Relaxed surfaces of SrCaO4 (C2)

Miller indices refer to the conventional cell with roughly a = 7.0 Å, b = 3.7 Å, c = 7.2 Å, beta = 118.4°. A slab's termination, or an adsorbate's site, needn't be the most stable one. Unless it was free, the lattice is the bulk crystal's, which may come from another functional.

A (10-1) slab (5 Ca, 20 O and 5 Sr atoms), relaxed in r2SCAN:
30
Lattice="3.7299 0 0 0 7.2919 0 0 0 28.8367" pbc="T T F"
O 1.854 1.648 7.741
O 2.602 5.078 7.712
Sr 3.71 0.013 8.274
Ca 0.784 3.636 8.408
O 2.595 2.174 8.939
O 1.898 5.675 8.894
O 0.765 3.367 10.781
O 0.011 7.198 10.79
Ca 2.626 1.923 11.359
Sr 1.869 5.589 11.367
O 0.005 3.964 11.917
O 0.745 0.489 11.955
O 2.615 1.653 13.805
O 1.873 5.491 13.875
Ca 0.754 0.218 14.418
Sr 3.728 3.864 14.418
O 1.873 2.238 14.962
O 2.615 6.075 15.031
O 0.005 3.765 16.92
O 0.745 7.24 16.882
Sr 1.869 2.139 17.469
Ca 2.626 5.805 17.477
O 0.011 0.531 18.047
O 0.765 4.362 18.055
O 1.898 2.054 19.942
O 2.595 5.554 19.898
Ca 0.784 4.093 20.429
Sr 3.71 0.424 20.563
O 2.602 2.651 21.124
O 1.854 6.08 21.096

A (111) slab (5 Ca, 20 O and 5 Sr atoms), relaxed in r2SCAN with the first 8 atoms held:
30
Lattice="3.9685 0 0 -1.2823 8.0335 0 0 0 26.7301" pbc="T T F"
O 3.225 0.191 11.211
O 1.177 5.553 12.913
Sr 3.149 4.01 13.037
O 1.144 2.458 13.172
O 1.436 1 13.301
Ca 2.153 7.619 13.564
O 0.189 6.213 13.817
O 3.393 3.541 15.519
O 2.015 1.566 7.681
Sr 0.038 0.018 7.831
O 0.716 6.498 7.95
O 0.918 5.02 8.107
Ca 2.933 3.608 8.41
O 1.019 2.172 8.625
O -1.06 7.588 10.265
Sr 0.914 6.023 10.396
O 2.87 4.468 10.587
O 3.189 3.013 10.697
Ca 1.223 1.594 10.958
Sr 1.379 1.987 15.631
O 3.357 0.453 15.813
O 2.375 7.03 15.917
Ca 0.395 5.647 16.174
O 2.364 4.231 16.339
O 1.664 1.531 18.086
Sr 2.36 7.999 18.273
O 0.357 6.481 18.387
Ca 2.578 3.646 18.547
O 0.58 5.008 18.484
O 0.634 2.275 18.87
